Relaxed structures from a DFT study of atomic H adsorbed on Rh(211) precovered with 9.4 NH per nm²

They can include metastable forms and reference structures, such as a clean host or a free molecule. Learned potentials proposed many of the starting structures, and made any amorphous part.

A slab (H10N10Rh72), relaxed in rev-vdW-DF2 with the first 36 atoms held:
92
Lattice="10.4379 0 0 -2.0876 10.227 0 0 0 25" pbc="T T F"
Rh 9.394 0.852 6
Rh 7.307 2.557 6
Rh 5.219 4.261 6
Rh 3.131 5.966 6
Rh 1.044 7.67 6
Rh -1.044 9.375 6
Rh 3.479 0 6.778
Rh 1.392 1.704 6.778
Rh -0.696 3.409 6.778
Rh 7.654 5.114 6.778
Rh 5.567 6.818 6.778
Rh 3.479 8.523 6.778
Rh 5.915 0.852 7.556
Rh 3.827 2.557 7.556
Rh 1.74 4.261 7.556
Rh -0.348 5.966 7.556
Rh 8.002 7.67 7.556
Rh 5.915 9.375 7.556
Rh 0 0 8.334
Rh 8.35 1.704 8.334
Rh 6.263 3.409 8.334
Rh 4.175 5.114 8.334
Rh 2.088 6.818 8.334
Rh 0 8.523 8.334
Rh 2.436 0.852 9.112
Rh 0.348 2.557 9.112
Rh 8.698 4.261 9.112
Rh 6.611 5.966 9.112
Rh 4.523 7.67 9.112
Rh 2.436 9.375 9.112
Rh 6.959 0 9.89
Rh 4.871 1.704 9.89
Rh 2.783 3.409 9.89
Rh 0.696 5.114 9.89
Rh -1.392 6.818 9.89
Rh 6.959 8.523 9.89
Rh 7.297 2.549 10.624
Rh 1.036 7.662 10.625
Rh 9.399 0.862 10.656
Rh 5.215 4.263 10.676
Rh 3.133 5.965 10.661
Rh -1.047 9.374 10.672
Rh 1.395 1.702 11.416
Rh 7.651 5.103 11.409
Rh 5.563 6.809 11.421
Rh 3.483 8.502 11.449
Rh 1.39 10.213 11.405
Rh -0.689 3.392 11.464
Rh 5.903 0.834 12.165
Rh 3.804 2.571 12.201
Rh 1.754 4.252 12.196
Rh -0.359 5.951 12.158
Rh 7.976 7.677 12.205
Rh 5.929 9.377 12.17
Rh 8.327 1.737 13.001
Rh 6.273 3.362 13.011
Rh 2.069 6.842 12.994
Rh 0.005 8.466 13.018
Rh 8.316 10.208 13.023
Rh 4.125 5.089 13.063
Rh 8.713 4.307 13.739
Rh 2.444 9.395 13.739
Rh 2.424 0.808 13.861
Rh 0.302 2.554 13.882
Rh 6.586 5.921 13.897
Rh 4.497 7.714 13.853
Rh 7.011 0.053 14.528
Rh 0.73 5.201 14.548
N 6.937 2.121 14.589
N 0.636 7.255 14.594
Rh 6.991 8.532 14.612
N 0.635 0.764 14.68
Rh 4.931 1.684 14.664
Rh 2.827 3.427 14.722
N 4.773 5.95 14.687
Rh -1.368 6.838 14.693
N 3.72 0.211 15.224
N 7.906 5.325 15.254
H 7.371 2.598 15.391
H 1.063 7.734 15.399
N 1.025 3.53 15.479
N 5.23 8.631 15.509
H 0.421 0.36 15.607
H 4.465 5.74 15.646
N 4.342 3.135 15.844
H 5.051 3.877 15.987
N 8.335 8.185 15.984
H 7.698 5.063 16.227
H 1.42 10.201 16.201
H 0.817 3.247 16.443
H 4.953 8.362 16.463
H 7.941 7.73 16.83

A slab (H10N10Rh72), relaxed in rev-vdW-DF2 with the first 36 atoms held:
92
Lattice="10.4379 0 0 -2.0876 10.227 0 0 0 25" pbc="T T F"
Rh 9.394 0.852 6
Rh 7.307 2.557 6
Rh 5.219 4.261 6
Rh 3.131 5.966 6
Rh 1.044 7.67 6
Rh -1.044 9.375 6
Rh 3.479 0 6.778
Rh 1.392 1.704 6.778
Rh -0.696 3.409 6.778
Rh 7.654 5.114 6.778
Rh 5.567 6.818 6.778
Rh 3.479 8.523 6.778
Rh 5.915 0.852 7.556
Rh 3.827 2.557 7.556
Rh 1.74 4.261 7.556
Rh -0.348 5.966 7.556
Rh 8.002 7.67 7.556
Rh 5.915 9.375 7.556
Rh 0 0 8.334
Rh 8.35 1.704 8.334
Rh 6.263 3.409 8.334
Rh 4.175 5.114 8.334
Rh 2.088 6.818 8.334
Rh 0 8.523 8.334
Rh 2.436 0.852 9.112
Rh 0.348 2.557 9.112
Rh 8.698 4.261 9.112
Rh 6.611 5.966 9.112
Rh 4.523 7.67 9.112
Rh 2.436 9.375 9.112
Rh 6.959 0 9.89
Rh 4.871 1.704 9.89
Rh 2.783 3.409 9.89
Rh 0.696 5.114 9.89
Rh -1.392 6.818 9.89
Rh 6.959 8.523 9.89
Rh 7.297 2.551 10.62
Rh 1.034 7.664 10.62
Rh 9.399 0.856 10.659
Rh 5.213 4.262 10.675
Rh 3.137 5.969 10.659
Rh -1.05 9.376 10.675
Rh 1.392 1.695 11.42
Rh -0.691 3.393 11.449
Rh 7.652 5.103 11.406
Rh 5.567 6.809 11.42
Rh 3.484 8.506 11.449
Rh 1.389 10.217 11.406
Rh 5.901 0.839 12.16
Rh 3.801 2.568 12.201
Rh 1.759 4.255 12.182
Rh -0.362 5.953 12.16
Rh 7.976 7.682 12.201
Rh 5.935 9.368 12.182
Rh 8.324 1.733 12.982
Rh 6.271 3.364 13.004
Rh 2.062 6.846 12.982
Rh 0.008 8.478 13.005
Rh 4.124 5.093 13.062
Rh 8.299 10.206 13.062
Rh 8.706 4.293 13.732
Rh 2.443 9.407 13.732
Rh 0.308 2.598 13.846
Rh 4.483 7.712 13.846
Rh 2.408 0.812 13.886
Rh 6.584 5.925 13.886
Rh 7.013 0.076 14.533
Rh 0.751 5.19 14.534
N 6.934 2.134 14.581
N 0.671 7.248 14.581
N 0.603 0.842 14.685
Rh 4.931 1.691 14.661
Rh 2.839 3.422 14.723
N 4.777 5.956 14.685
Rh -1.332 6.805 14.661
Rh 7.014 8.535 14.723
N 3.726 0.213 15.23
N 7.901 5.327 15.23
H 7.368 2.614 15.382
H 1.105 7.727 15.382
N 1.036 3.529 15.475
N 5.211 8.643 15.475
H 0.306 0.624 15.646
H 4.48 5.738 15.646
N 4.345 3.131 15.86
N 8.52 8.243 15.862
H 5.052 3.874 15.999
H -1.212 8.987 16.005
H 7.727 5.099 16.217
H 1.465 10.212 16.217
H 0.819 3.247 16.438
H 4.993 8.36 16.438

A slab (H10N10Rh72), relaxed in rev-vdW-DF2 with the first 36 atoms held:
92
Lattice="10.4379 0 0 -2.0876 10.227 0 0 0 25" pbc="T T F"
Rh 9.394 0.852 6
Rh 7.307 2.557 6
Rh 5.219 4.261 6
Rh 3.131 5.966 6
Rh 1.044 7.67 6
Rh -1.044 9.375 6
Rh 3.479 0 6.778
Rh 1.392 1.704 6.778
Rh -0.696 3.409 6.778
Rh 7.654 5.114 6.778
Rh 5.567 6.818 6.778
Rh 3.479 8.523 6.778
Rh 5.915 0.852 7.556
Rh 3.827 2.557 7.556
Rh 1.74 4.261 7.556
Rh -0.348 5.966 7.556
Rh 8.002 7.67 7.556
Rh 5.915 9.375 7.556
Rh 0 0 8.334
Rh 8.35 1.704 8.334
Rh 6.263 3.409 8.334
Rh 4.175 5.114 8.334
Rh 2.088 6.818 8.334
Rh 0 8.523 8.334
Rh 2.436 0.852 9.112
Rh 0.348 2.557 9.112
Rh 8.698 4.261 9.112
Rh 6.611 5.966 9.112
Rh 4.523 7.67 9.112
Rh 2.436 9.375 9.112
Rh 6.959 0 9.89
Rh 4.871 1.704 9.89
Rh 2.783 3.409 9.89
Rh 0.696 5.114 9.89
Rh -1.392 6.818 9.89
Rh 6.959 8.523 9.89
Rh 9.392 0.857 10.639
Rh 7.307 2.554 10.685
Rh 5.221 4.259 10.654
Rh 3.136 5.963 10.657
Rh 1.046 7.664 10.661
Rh -1.038 9.371 10.692
Rh 9.735 3.405 11.449
Rh 7.66 5.101 11.427
Rh 5.566 6.809 11.418
Rh 3.471 8.523 11.417
Rh 1.377 1.689 11.458
Rh 1.386 10.214 11.458
Rh 3.815 2.542 12.147
Rh 1.732 4.245 12.129
Rh 5.928 0.86 12.167
Rh -0.373 5.954 12.163
Rh 8.002 7.687 12.16
Rh 5.936 9.375 12.152
Rh 0.017 0.018 13.003
Rh 8.364 1.692 13.034
Rh 6.226 3.409 13.03
Rh 2.112 6.779 13.018
Rh 0.021 8.455 13.047
Rh 4.193 5.145 13.083
Rh 6.601 6.065 13.736
Rh 4.614 7.684 13.746
Rh 2.413 0.78 13.901
Rh 0.367 2.643 13.861
Rh 8.599 4.265 13.893
Rh 2.497 9.335 13.861
N 8.964 0.482 14.626
Rh 4.901 1.694 14.597
N 4.95 3.684 14.635
N 2.731 5.521 14.611
Rh 7.039 8.628 14.566
Rh 4.93 10.215 14.567
Rh 2.858 3.478 14.651
Rh 0.69 5.264 14.666
Rh 8.974 6.871 14.734
N 0.468 7.318 14.71
N 3.751 0.236 15.241
N 1.654 2.025 15.22
N -0.485 3.781 15.227
N 7.687 5.441 15.232
N 3.828 8.714 15.232
H 5.354 4.19 15.434
H 3.16 6.04 15.391
H 9.325 0.967 15.459
H 0.93 7.822 15.481
N 8.34 8.322 15.941
H -1.404 9.091 16.049
H 3.605 0.011 16.234
H 1.47 1.833 16.213
H -0.652 3.566 16.219
H 7.479 5.228 16.216
H 3.64 8.533 16.226

A slab (H11N10Rh72), relaxed in rev-vdW-DF2 with the first 36 atoms held:
93
Lattice="10.4379 0 0 -2.0876 10.227 0 0 0 25" pbc="T T F"
Rh 9.394 0.852 6
Rh 7.307 2.557 6
Rh 5.219 4.261 6
Rh 3.131 5.966 6
Rh 1.044 7.67 6
Rh -1.044 9.375 6
Rh 3.479 0 6.778
Rh 1.392 1.704 6.778
Rh -0.696 3.409 6.778
Rh 7.654 5.114 6.778
Rh 5.567 6.818 6.778
Rh 3.479 8.523 6.778
Rh 5.915 0.852 7.556
Rh 3.827 2.557 7.556
Rh 1.74 4.261 7.556
Rh -0.348 5.966 7.556
Rh 8.002 7.67 7.556
Rh 5.915 9.375 7.556
Rh 0 0 8.334
Rh 8.35 1.704 8.334
Rh 6.263 3.409 8.334
Rh 4.175 5.114 8.334
Rh 2.088 6.818 8.334
Rh 0 8.523 8.334
Rh 2.436 0.852 9.112
Rh 0.348 2.557 9.112
Rh 8.698 4.261 9.112
Rh 6.611 5.966 9.112
Rh 4.523 7.67 9.112
Rh 2.436 9.375 9.112
Rh 6.959 0 9.89
Rh 4.871 1.704 9.89
Rh 2.783 3.409 9.89
Rh 0.696 5.114 9.89
Rh -1.392 6.818 9.89
Rh 6.959 8.523 9.89
Rh 5.218 4.25 10.627
Rh -1.051 9.368 10.63
Rh 9.398 0.855 10.674
Rh 7.305 2.556 10.664
Rh 3.131 5.965 10.672
Rh 1.052 7.677 10.662
Rh 1.392 1.692 11.443
Rh 9.735 3.405 11.417
Rh 7.661 5.099 11.448
Rh 5.564 6.806 11.399
Rh 3.477 8.528 11.411
Rh 1.385 10.221 11.447
Rh 5.929 0.835 12.223
Rh 3.815 2.546 12.154
Rh 1.72 4.265 12.207
Rh -0.33 5.968 12.172
Rh 7.989 7.658 12.164
Rh 5.894 9.385 12.186
Rh 8.309 1.681 13.048
Rh 6.23 3.43 13.013
Rh 4.189 5.048 13.006
Rh 2.07 6.785 13.025
Rh -0.03 8.533 12.987
Rh -2.063 10.178 13.021
Rh 6.617 5.989 13.732
Rh 4.515 7.626 13.839
Rh 2.461 0.878 13.872
Rh 0.305 2.528 13.85
Rh 8.668 4.311 13.852
Rh 2.451 9.313 13.861
Rh -1.357 6.878 14.53
Rh 7.028 0.056 14.607
Rh 4.887 1.744 14.613
N 4.868 3.806 14.595
Rh 0.715 5.13 14.607
N -1.451 8.939 14.609
N 8.952 2.543 14.679
Rh 2.822 3.485 14.71
N 2.754 7.547 14.699
Rh 6.987 8.508 14.659
N 3.774 0.243 15.244
N 5.792 7.024 15.215
N 1.585 2.035 15.254
H 5.296 4.299 15.392
H -1.014 9.413 15.41
H 6.337 1.404 15.521
N -1.045 5.23 15.511
H 8.659 2.313 15.638
H 2.553 7.091 15.608
N 6.286 9.882 15.891
N 2.111 4.889 15.957
H 3.59 0.002 16.226
H 9.056 0.374 16.192
H 1.367 1.767 16.225
H 5.561 6.81 16.193
H 9.112 4.959 16.462
H 1.748 4.463 16.831

A slab (H11N10Rh72), relaxed in rev-vdW-DF2 with the first 36 atoms held:
93
Lattice="10.4379 0 0 -2.0876 10.227 0 0 0 25" pbc="T T F"
Rh 9.394 0.852 6
Rh 7.307 2.557 6
Rh 5.219 4.261 6
Rh 3.131 5.966 6
Rh 1.044 7.67 6
Rh -1.044 9.375 6
Rh 3.479 0 6.778
Rh 1.392 1.704 6.778
Rh -0.696 3.409 6.778
Rh 7.654 5.114 6.778
Rh 5.567 6.818 6.778
Rh 3.479 8.523 6.778
Rh 5.915 0.852 7.556
Rh 3.827 2.557 7.556
Rh 1.74 4.261 7.556
Rh -0.348 5.966 7.556
Rh 8.002 7.67 7.556
Rh 5.915 9.375 7.556
Rh 0 0 8.334
Rh 8.35 1.704 8.334
Rh 6.263 3.409 8.334
Rh 4.175 5.114 8.334
Rh 2.088 6.818 8.334
Rh 0 8.523 8.334
Rh 2.436 0.852 9.112
Rh 0.348 2.557 9.112
Rh 8.698 4.261 9.112
Rh 6.611 5.966 9.112
Rh 4.523 7.67 9.112
Rh 2.436 9.375 9.112
Rh 6.959 0 9.89
Rh 4.871 1.704 9.89
Rh 2.783 3.409 9.89
Rh 0.696 5.114 9.89
Rh -1.392 6.818 9.89
Rh 6.959 8.523 9.89
Rh 5.212 4.252 10.625
Rh -1.053 9.368 10.623
Rh 9.389 0.854 10.676
Rh 7.309 2.555 10.661
Rh 3.129 5.965 10.669
Rh 1.047 7.679 10.655
Rh 1.39 1.695 11.409
Rh 9.736 3.399 11.422
Rh 5.565 6.805 11.406
Rh 3.486 8.52 11.415
Rh 7.657 5.093 11.452
Rh 1.395 10.209 11.463
Rh 5.919 0.838 12.185
Rh 3.815 2.545 12.159
Rh 1.714 4.271 12.203
Rh -0.337 5.97 12.17
Rh 7.989 7.655 12.165
Rh 5.895 9.388 12.201
Rh 6.242 3.443 12.998
Rh 4.179 5.057 13.016
Rh 2.053 6.795 13.012
Rh -0.029 8.553 12.996
Rh -2.079 10.183 13.013
Rh 8.319 1.687 13.081
Rh 2.463 0.897 13.744
Rh 6.619 5.996 13.741
Rh 0.352 2.522 13.885
Rh 8.68 4.318 13.859
Rh 4.51 7.631 13.859
Rh 2.381 9.362 13.873
H 6.74 1.749 14.294
Rh -1.349 6.885 14.531
Rh 4.913 1.8 14.615
N 4.793 3.864 14.599
Rh 0.727 5.137 14.615
N -1.425 8.95 14.589
N 9.004 2.561 14.691
Rh 2.807 3.433 14.705
N 2.72 7.573 14.67
Rh 6.998 8.524 14.667
Rh 6.958 0.022 14.813
N 5.804 7.036 15.225
N 1.65 1.915 15.256
H 5.226 4.354 15.395
H -0.989 9.424 15.391
N 5.109 0.071 15.502
N -1.033 5.239 15.516
H 2.505 7.173 15.598
H 8.701 2.341 15.651
N 6.428 9.95 15.883
H 9.229 0.458 16.035
N 2.073 4.791 15.985
H 1.428 1.652 16.226
H 5.592 6.802 16.203
H 9.125 4.967 16.467
H 2.787 9.997 16.455
H 1.68 4.344 16.835

A slab (H11N10Rh72), relaxed in rev-vdW-DF2 with the first 36 atoms held:
93
Lattice="10.4379 0 0 -2.0876 10.227 0 0 0 25" pbc="T T F"
Rh 9.394 0.852 6
Rh 7.307 2.557 6
Rh 5.219 4.261 6
Rh 3.131 5.966 6
Rh 1.044 7.67 6
Rh -1.044 9.375 6
Rh 3.479 0 6.778
Rh 1.392 1.704 6.778
Rh -0.696 3.409 6.778
Rh 7.654 5.114 6.778
Rh 5.567 6.818 6.778
Rh 3.479 8.523 6.778
Rh 5.915 0.852 7.556
Rh 3.827 2.557 7.556
Rh 1.74 4.261 7.556
Rh -0.348 5.966 7.556
Rh 8.002 7.67 7.556
Rh 5.915 9.375 7.556
Rh 0 0 8.334
Rh 8.35 1.704 8.334
Rh 6.263 3.409 8.334
Rh 4.175 5.114 8.334
Rh 2.088 6.818 8.334
Rh 0 8.523 8.334
Rh 2.436 0.852 9.112
Rh 0.348 2.557 9.112
Rh 8.698 4.261 9.112
Rh 6.611 5.966 9.112
Rh 4.523 7.67 9.112
Rh 2.436 9.375 9.112
Rh 6.959 0 9.89
Rh 4.871 1.704 9.89
Rh 2.783 3.409 9.89
Rh 0.696 5.114 9.89
Rh -1.392 6.818 9.89
Rh 6.959 8.523 9.89
Rh 7.295 2.551 10.647
Rh 1.042 7.667 10.618
Rh -1.027 9.388 10.648
Rh 9.386 0.847 10.672
Rh 5.209 4.264 10.687
Rh 3.133 5.96 10.671
Rh 1.379 1.696 11.408
Rh 9.725 3.407 11.436
Rh 7.65 5.1 11.422
Rh 3.488 8.518 11.39
Rh 5.558 6.799 11.451
Rh 1.382 10.223 11.454
Rh 5.902 0.845 12.158
Rh 3.808 2.532 12.177
Rh 1.732 4.236 12.177
Rh -0.372 5.966 12.151
Rh 8.001 7.689 12.172
Rh 5.952 9.354 12.205
Rh 8.291 1.721 13.01
Rh 2.032 6.853 12.957
Rh 0.022 8.486 12.975
Rh 8.336 10.2 13.027
Rh 6.264 3.384 13.092
Rh 4.031 5.171 13.174
Rh 2.48 9.354 13.739
Rh 0.34 2.521 13.805
Rh 4.58 7.721 13.772
Rh 2.452 0.751 13.919
Rh 8.792 4.297 13.887
Rh 6.677 6.077 13.854
N 5.478 4.648 14.371
Rh 4.907 1.638 14.578
N 6.953 1.997 14.635
Rh 2.8 3.28 14.627
N 0.715 7.296 14.6
Rh 7.055 8.589 14.62
Rh 4.882 10.202 14.611
N 0.623 0.796 14.684
Rh 0.854 5.194 14.669
Rh -1.265 6.884 14.689
N 2.852 5.217 14.902
N -0.309 3.706 15.24
N 7.926 5.48 15.243
N 3.693 8.736 15.214
H 5.281 4.341 15.337
H 7.345 2.501 15.441
H 1.165 7.812 15.37
H 0.312 0.59 15.642
N 3.226 1.613 15.575
H 6.267 9.877 15.593
H 3.291 5.748 15.666
N 8.434 8.258 15.897
H -0.528 3.474 16.217
H 7.708 5.27 16.227
H 3.543 8.48 16.197
H -1.345 9.005 16.179
H 2.97 1.276 16.511

A slab (H11N10Rh72), relaxed in rev-vdW-DF2 with the first 36 atoms held:
93
Lattice="10.4379 0 0 -2.0876 10.227 0 0 0 25" pbc="T T F"
Rh 9.394 0.852 6
Rh 7.307 2.557 6
Rh 5.219 4.261 6
Rh 3.131 5.966 6
Rh 1.044 7.67 6
Rh -1.044 9.375 6
Rh 3.479 0 6.778
Rh 1.392 1.704 6.778
Rh -0.696 3.409 6.778
Rh 7.654 5.114 6.778
Rh 5.567 6.818 6.778
Rh 3.479 8.523 6.778
Rh 5.915 0.852 7.556
Rh 3.827 2.557 7.556
Rh 1.74 4.261 7.556
Rh -0.348 5.966 7.556
Rh 8.002 7.67 7.556
Rh 5.915 9.375 7.556
Rh 0 0 8.334
Rh 8.35 1.704 8.334
Rh 6.263 3.409 8.334
Rh 4.175 5.114 8.334
Rh 2.088 6.818 8.334
Rh 0 8.523 8.334
Rh 2.436 0.852 9.112
Rh 0.348 2.557 9.112
Rh 8.698 4.261 9.112
Rh 6.611 5.966 9.112
Rh 4.523 7.67 9.112
Rh 2.436 9.375 9.112
Rh 6.959 0 9.89
Rh 4.871 1.704 9.89
Rh 2.783 3.409 9.89
Rh 0.696 5.114 9.89
Rh -1.392 6.818 9.89
Rh 6.959 8.523 9.89
Rh 9.383 0.841 10.625
Rh 3.123 5.959 10.626
Rh 7.3 2.561 10.669
Rh 5.219 4.261 10.66
Rh 1.04 7.672 10.671
Rh -1.044 9.383 10.666
Rh 9.735 3.4 11.405
Rh 7.653 5.11 11.421
Rh 5.569 6.802 11.445
Rh 3.478 8.51 11.413
Rh 1.395 10.224 11.415
Rh 1.395 1.685 11.466
Rh 5.893 0.863 12.198
Rh 3.839 2.546 12.192
Rh 1.727 4.247 12.155
Rh -0.37 5.977 12.201
Rh 8.002 7.68 12.192
Rh 5.909 9.352 12.173
Rh 10.405 0.027 13.001
Rh 8.359 1.663 12.992
Rh 6.211 3.381 13.049
Rh 4.159 5.137 12.99
Rh 2.098 6.766 13.02
Rh -0.041 8.507 13.024
Rh 0.362 2.606 13.733
Rh 4.56 7.699 13.748
Rh 6.579 6.028 13.829
Rh 2.388 0.855 13.879
Rh 8.673 4.222 13.888
Rh 2.416 9.331 13.861
Rh 2.818 3.499 14.545
N 9.005 0.499 14.589
N 2.722 5.553 14.593
Rh -1.363 6.834 14.599
Rh 4.912 1.724 14.708
N 6.854 4.263 14.666
Rh 0.718 5.133 14.69
N 0.627 9.294 14.681
Rh 4.932 10.205 14.653
Rh 7.14 8.697 14.817
N -0.448 3.622 15.249
N 3.724 8.734 15.215
H 9.373 1.05 15.374
H 3.147 6.03 15.4
N 3.114 1.828 15.477
N 7.292 6.876 15.483
H 6.544 4.053 15.625
H 0.396 8.909 15.611
N 6.435 1.44 15.818
H 7.144 2.183 15.958
N -0.048 6.454 15.984
H -0.649 3.364 16.225
H 3.528 8.495 16.195
H 7.463 9.104 16.312
H 2.904 1.542 16.44
H 7.112 6.532 16.434
H -0.448 5.991 16.822

A slab (H11N10Rh72), relaxed in rev-vdW-DF2 with the first 36 atoms held:
93
Lattice="10.4379 0 0 -2.0876 10.227 0 0 0 25" pbc="T T F"
Rh 9.394 0.852 6
Rh 7.307 2.557 6
Rh 5.219 4.261 6
Rh 3.131 5.966 6
Rh 1.044 7.67 6
Rh -1.044 9.375 6
Rh 3.479 0 6.778
Rh 1.392 1.704 6.778
Rh -0.696 3.409 6.778
Rh 7.654 5.114 6.778
Rh 5.567 6.818 6.778
Rh 3.479 8.523 6.778
Rh 5.915 0.852 7.556
Rh 3.827 2.557 7.556
Rh 1.74 4.261 7.556
Rh -0.348 5.966 7.556
Rh 8.002 7.67 7.556
Rh 5.915 9.375 7.556
Rh 0 0 8.334
Rh 8.35 1.704 8.334
Rh 6.263 3.409 8.334
Rh 4.175 5.114 8.334
Rh 2.088 6.818 8.334
Rh 0 8.523 8.334
Rh 2.436 0.852 9.112
Rh 0.348 2.557 9.112
Rh 8.698 4.261 9.112
Rh 6.611 5.966 9.112
Rh 4.523 7.67 9.112
Rh 2.436 9.375 9.112
Rh 6.959 0 9.89
Rh 4.871 1.704 9.89
Rh 2.783 3.409 9.89
Rh 0.696 5.114 9.89
Rh -1.392 6.818 9.89
Rh 6.959 8.523 9.89
Rh 9.385 0.846 10.627
Rh 3.127 5.962 10.621
Rh 7.304 2.557 10.673
Rh 5.224 4.262 10.658
Rh 1.041 7.668 10.671
Rh -1.039 9.387 10.658
Rh 3.481 -0.001 11.418
Rh 9.737 3.399 11.411
Rh 7.651 5.105 11.42
Rh 5.571 6.798 11.448
Rh 3.479 8.511 11.402
Rh 1.395 1.69 11.464
Rh 5.889 0.867 12.199
Rh 3.839 2.549 12.196
Rh 1.734 4.25 12.154
Rh -0.374 5.97 12.205
Rh 8.019 7.672 12.171
Rh 5.904 9.355 12.162
Rh 10.404 0.01 12.997
Rh 8.357 1.651 13.021
Rh 4.159 5.135 12.986
Rh 2.096 6.759 13.015
Rh -0.028 8.5 13.021
Rh 6.218 3.385 13.057
Rh 4.533 7.681 13.737
Rh 0.351 2.626 13.759
Rh 2.429 0.826 13.944
Rh 8.675 4.218 13.897
Rh 6.586 6.006 13.85
Rh 2.431 9.323 13.851
Rh 2.829 3.499 14.546
Rh 6.996 8.569 14.538
N 8.958 0.398 14.601
H 0.851 1.112 14.565
N 2.726 5.553 14.593
Rh -1.366 6.831 14.61
Rh 4.947 1.728 14.72
N 6.861 4.243 14.685
Rh 0.721 5.154 14.701
N 0.668 9.229 14.692
Rh 4.901 10.192 14.666
N 3.707 8.708 15.226
N -0.452 3.656 15.273
H 9.384 0.884 15.401
H 3.161 6.035 15.392
N 3.183 1.863 15.515
N 7.314 6.918 15.511
H 6.55 4.027 15.642
H 0.465 8.774 15.6
N 6.45 1.428 15.862
H 7.174 2.16 15.976
N 0.007 6.536 15.973
H -0.662 3.39 16.245
H 3.482 8.472 16.201
H 2.963 1.597 16.481
H 7.036 6.641 16.462
H -0.374 6.098 16.834
